Relaxed surfaces of CaSrSiO4 (Pnma)

Miller indices refer to the conventional cell with roughly a = 11.8 Å, b = 7.0 Å, c = 5.1 Å. A slab's termination, or an adsorbate's site, needn't be the most stable one. Unless it was free, the lattice is the bulk crystal's, which may come from another functional.

A (100) slab (4 Ca, 16 O, 4 Si and 4 Sr atoms), relaxed in r2SCAN:
28
Lattice="5.0855 0 0 0 7.0162 0 0 0 26.4153" pbc="T T F"
Sr 2.809 1.754 8.107
O 3.523 3.898 8.576
O 3.523 6.626 8.576
Si 2.965 5.262 9.303
O 1.37 5.262 9.556
O 1.352 1.754 9.844
Ca 0.022 3.574 10.31
Ca 0.022 6.951 10.31
O 3.714 5.262 10.798
O 3.717 1.754 11.143
Si 2.106 1.754 11.345
O 1.499 0.445 12.111
O 1.499 3.063 12.111
Sr 2.387 5.262 12.825
Sr 4.93 1.754 13.591
O 4.042 3.953 14.304
O 4.042 6.571 14.304
Si 4.649 5.262 15.07
O 1.174 5.262 15.272
O 1.171 1.754 15.617
Ca 2.565 0.065 16.106
Ca 2.565 3.443 16.106
O 3.895 5.262 16.571
O 3.913 1.754 16.86
Si 0.422 1.754 17.113
O 0.98 0.39 17.84
O 0.98 3.118 17.84
Sr 0.267 5.262 18.308

A (121) slab (16 Ca, 64 O, 16 Si and 16 Sr atoms), relaxed in r2SCAN:
112
Lattice="12.3562 0 0 4.1861 12.0803 0 0 0 27.9158" pbc="T T F"
O 14.087 5.4 8.719
O 1.648 0.714 8.764
O 7.796 0.843 8.909
O 4.169 7.054 8.888
O 15.784 11.278 8.899
Sr 9.261 4.423 9.429
Si 2.94 6.153 9.498
O 10.633 8.155 9.496
Sr 10.838 10.677 9.54
Si 0.445 0.032 9.587
O 6.909 3.588 9.604
Ca 12.387 6.712 9.725
Ca 9.963 0.494 9.813
Ca 5.907 5.998 9.763
O 8.313 6.683 9.815
O 8.459 9.569 9.882
Ca 7.455 11.895 9.929
Si 7.386 2.027 9.983
Sr 1.407 3.174 10.043
Si 9.155 8.082 10.19
Sr 3.528 9.185 10.299
O 12.06 1.25 10.449
O 11.41 4.711 10.416
O 3.715 5.046 10.44
O 14.436 7.256 10.418
O 8.867 2.352 10.699
O 5.353 11.075 10.728
O 6.246 1.346 10.919
O 3.1 1.854 11.24
O 11.832 10.472 11.637
O 14.441 11.199 11.663
Sr 5.066 3.489 11.802
O 9.203 8.013 11.85
Si 11.723 4.995 12.023
O 6.194 6.891 12.007
O 12.193 6.566 12.073
Sr 7.152 9.406 12.148
O 8.135 11.628 12.094
O 13.073 4.156 12.431
Ca 12.289 0.193 12.479
Ca 8.283 5.991 12.466
Ca 14.485 6.236 12.489
O 3.865 8.037 12.54
Si 3.359 1 12.603
Si 13.119 10.925 12.569
Ca 6.148 0.019 12.714
O 10.371 4.754 12.919
Si 4.949 6.935 13.084
Sr 9.268 2.454 13.165
O 4.208 5.468 13.228
O 7.074 4.011 13.286
Sr 11.231 8.428 13.29
O 8.4 0.192 13.366
O 1.994 0.819 13.463
O 4.572 1.7 13.458
O 13.329 9.797 13.738
O 11.383 1.593 14.178
O 7.784 9.69 14.458
O 10.363 10.571 14.453
Sr 1.125 2.962 14.626
O 5.282 7.379 14.63
O 3.956 11.198 14.55
O 8.148 5.922 14.688
Si 7.407 4.455 14.832
Sr 15.445 8.936 14.751
O 14.342 6.636 14.997
Ca 6.208 11.371 15.202
Si 11.594 0.465 15.347
Si 8.997 10.39 15.313
O 8.492 3.353 15.376
Ca 10.228 5.155 15.427
Ca 4.074 5.399 15.45
Ca 12.424 11.197 15.437
O 11.639 7.234 15.485
Sr 5.205 1.984 15.768
O 12.519 4.824 15.843
O 8.408 11.842 15.822
O 6.162 4.5 15.909
Si 12.99 6.395 15.893
O 3.153 3.377 16.065
Sr 7.291 7.901 16.113
O 10.271 0.191 16.253
O 0.524 0.919 16.279
O 9.256 9.536 16.675
O 6.11 10.044 16.997
O 7.004 0.315 17.188
O 3.489 9.038 17.217
O 10.277 4.134 17.498
O 8.641 6.344 17.476
O 13.303 6.679 17.5
O 12.653 10.14 17.467
Sr 8.828 2.205 17.616
Si 3.201 3.308 17.726
Sr 10.95 8.216 17.873
Si 4.971 9.364 17.933
O 3.897 1.821 18.034
Ca 9.087 11.576 17.987
O 4.043 4.707 18.101
Ca 14.75 10.896 18.102
Ca 12.325 4.678 18.191
Ca 6.449 5.392 18.152
O 5.447 7.802 18.312
Si 11.911 11.358 18.329
Sr 1.518 0.713 18.376
O 1.723 3.235 18.419
Si 9.416 5.237 18.418
Sr 3.095 6.967 18.487
O 8.929 0.112 19.017
O 8.187 4.336 19.028
O 4.56 10.547 19.006
O 10.626 5.99 19.196
O 10.708 10.676 19.151

A (010) slab (16 Ca, 64 O, 16 Si and 16 Sr atoms), relaxed in r2SCAN with the first 44 atoms held:
112
Lattice="10.171 0 0 0 11.7301 0 0 0 29.4324" pbc="T T F"
O 1.326 0.949 12.962
O 6.412 0.949 12.962
Si 2.952 1.032 12.962
Si 8.037 1.032 12.962
Sr 0.124 3.29 12.962
Sr 5.21 3.29 12.962
O 3.97 5.399 12.962
O 9.056 5.399 12.962
O 1.217 6.814 12.962
O 6.302 6.814 12.962
Si 4.676 6.897 12.962
Si 9.762 6.897 12.962
Sr 2.419 9.155 12.962
Sr 7.504 9.155 12.962
O 3.658 11.264 12.962
O 8.743 11.264 12.962
O 3.577 1.795 14.279
O 8.662 1.795 14.279
O 4.051 7.66 14.279
O 9.137 7.66 14.279
Ca 0 0 14.716
Ca 5.086 0 14.716
Ca 2.543 5.865 14.716
Ca 7.628 5.865 14.716
O 1.034 4.07 15.153
O 6.12 4.07 15.153
O 1.509 9.935 15.153
O 6.594 9.935 15.153
O 1.428 0.466 16.47
O 6.513 0.466 16.47
Sr 2.667 2.575 16.47
Sr 7.753 2.575 16.47
Si 0.409 4.833 16.47
Si 5.495 4.833 16.47
O 3.869 4.916 16.47
O 8.954 4.916 16.47
O 1.115 6.331 16.47
O 6.201 6.331 16.47
Sr 4.961 8.44 16.47
Sr 10.047 8.44 16.47
Si 2.134 10.698 16.47
Si 7.219 10.698 16.47
O 3.759 10.781 16.47
O 8.845 10.781 16.47
Ca 2.359 5.631 7.843
Ca 0.184 11.496 7.843
O 1.152 3.871 8.229
O 1.39 9.736 8.229
O 5.315 3.549 8.417
O 7.399 9.414 8.417
O 6.479 0.29 9.229
O 6.235 6.155 9.229
O 1.675 0.326 9.349
O 0.867 6.191 9.349
Si 5.336 4.816 9.426
Si 7.377 10.681 9.426
Sr 2.959 2.592 9.503
Si 0.405 4.575 9.543
O 3.741 5.296 9.465
Sr 9.755 8.457 9.503
Si 2.138 10.44 9.543
O 8.973 11.161 9.465
Sr 7.371 2.514 9.566
Sr 5.342 8.379 9.566
O 8.994 4.395 9.691
O 3.719 10.26 9.691
O 1.255 4.013 10.836
O 5.958 4.157 10.829
O 1.288 9.878 10.836
O 6.755 10.022 10.829
Ca 7.649 5.747 11.089
Ca 5.064 11.612 11.089
Ca 0.056 0.101 11.233
Ca 2.487 5.966 11.233
O 3.597 1.761 11.633
O 8.625 1.815 11.643
O 9.117 7.626 11.633
O 4.089 7.681 11.643
O 1.007 4.071 17.802
O 6.137 4.078 17.785
O 1.536 9.936 17.802
O 6.577 9.943 17.785
Ca 5.036 0.01 18.158
Ca 7.678 5.875 18.158
Ca 2.572 5.84 18.387
Ca 10.142 11.705 18.387
O 8.586 1.717 18.607
O 3.695 1.888 18.604
O 4.127 7.582 18.607
O 9.019 7.753 18.604
O 1.342 1.252 19.773
O 1.201 7.117 19.773
O 6.231 0.852 19.914
Si 2.933 1.205 19.896
Sr 10.101 3.232 19.857
Sr 5.237 3.371 19.904
O 6.482 6.717 19.914
Si 9.781 7.07 19.896
Sr 2.613 9.097 19.857
Sr 7.476 9.236 19.904
Si 7.861 1.16 20.002
O 9.177 5.506 19.995
Si 4.853 7.025 20.002
O 3.537 11.372 19.995
O 4.146 5.569 20.235
O 8.567 11.434 20.235
O 7.981 2.433 21.021
O 4.733 8.298 21.021
O 3.639 1.885 21.225
O 9.074 7.75 21.225
Ca 4.959 0.21 21.554
Ca 7.754 6.075 21.554

A (211) slab (16 Ca, 64 O, 16 Si and 16 Sr atoms), relaxed in r2SCAN with the first 50 atoms held:
112
Lattice="8.6654 0 0 -2.6963 14.3323 0 0 0 29.8986" pbc="T T F"
O 2.198 0.802 12.089
Si 2.816 12.706 12.1
O 5.119 7.918 12.161
Sr 1.491 9.807 12.299
Sr 5.824 10.392 12.71
O 3.516 11.346 12.708
O 3.75 5.674 12.893
O 0.253 3.959 13.023
O -2.114 12.695 13.1
Si 7.485 4.737 13.242
Ca 1.492 5.983 13.264
Si 4.165 7.229 13.286
Ca 0.144 13.149 13.264
O 2.402 13.603 13.429
O 2.732 8.007 13.506
O -0.766 6.292 13.636
O 8.134 0.62 13.821
Sr 5.826 1.574 13.819
Sr 1.493 2.159 14.23
O 6.531 4.049 14.368
O 0.786 11.164 14.44
Si -2.528 13.593 14.429
O 4.864 7.119 14.771
O -1.601 9.868 14.813
Ca 4.333 4.8 14.949
Ca 2.985 11.966 14.949
O 3.801 2.482 15.127
O -1.095 14.064 15.086
O 2.134 5.552 15.531
Si -0.168 10.34 15.47
O 5.183 12.769 15.459
Sr 7.172 7.441 15.669
Sr 2.84 8.026 16.08
O 0.531 8.98 16.078
O 0.766 3.309 16.263
O 5.934 1.593 16.393
O 3.567 10.329 16.47
Si 4.501 2.371 16.613
Ca 7.173 3.617 16.634
Ca 5.825 10.783 16.634
Si 1.18 4.863 16.656
O -0.582 11.237 16.799
O -0.253 5.641 16.876
O 4.915 3.926 17.006
O 2.453 12.586 17.191
Sr 0.145 13.54 17.189
Sr 4.478 14.125 17.6
O 3.547 1.683 17.738
O 6.467 8.798 17.81
Si 3.153 11.227 17.799
O 0.685 2.158 8.125
O 7.209 0.291 8.173
Ca 2.209 3.694 8.297
O 1.11 5.516 8.724
Si -0.162 1.014 8.865
O -1.345 10.946 8.87
Sr 5.122 12.251 8.916
O 6.62 8.208 9.454
Sr 0.061 12.783 9.456
O -2.005 14.027 9.458
O 3.567 0.698 9.682
O 3.423 5.964 9.735
O 2.104 8.176 9.663
Si 1.86 6.57 9.754
Ca 5.789 0.888 9.863
Ca 4.352 8.132 9.937
Si -1.818 9.761 9.882
O 7.862 1.718 10.255
O 5.298 10.278 10.282
O 2.494 3.017 10.481
Sr 0.121 3.96 10.525
Si 3.149 1.593 10.988
O 3.811 13.431 11.032
Sr 4.53 4.442 11.107
O 0.942 6.347 11.132
O -0.908 9.686 11.284
Ca -1.249 7.24 11.4
O 1.38 12.25 11.434
Ca -0.012 0.092 11.643
O 4.616 2.008 11.652
O 6.814 4.866 11.739
O 1.874 4.678 18.157
O 4.028 7.545 18.197
Ca 0.005 9.42 18.245
Ca 1.276 2.431 18.341
O 4.58 11.689 18.483
O -1.801 14.262 18.508
O 7.663 2.652 18.592
Si 5.518 7.929 18.836
Sr 4.185 5.091 18.894
O 2.188 10.473 18.869
O 6.176 6.494 19.173
O 0.829 7.871 19.641
O 0.424 13.514 19.788
Ca 4.215 1.312 19.931
Si 6.816 2.6 19.986
O 5.329 3.245 19.965
Sr -0.438 5.751 20.017
Ca 2.941 8.567 19.977
Si -1.081 14.143 19.973
O 5.133 8.851 20.135
O 6.557 0.974 20.33
Sr 5.996 10.999 20.377
O 1.844 1.37 20.487
O -0.522 9.993 20.482
Sr 1.253 11.513 20.88
O 7.819 3.193 21.124
Si 0.282 8.601 21.066
O -2 13.376 21.071
Ca -0.181 1.165 21.643
O 1.637 9.31 21.689
O -0.524 7.477 21.811
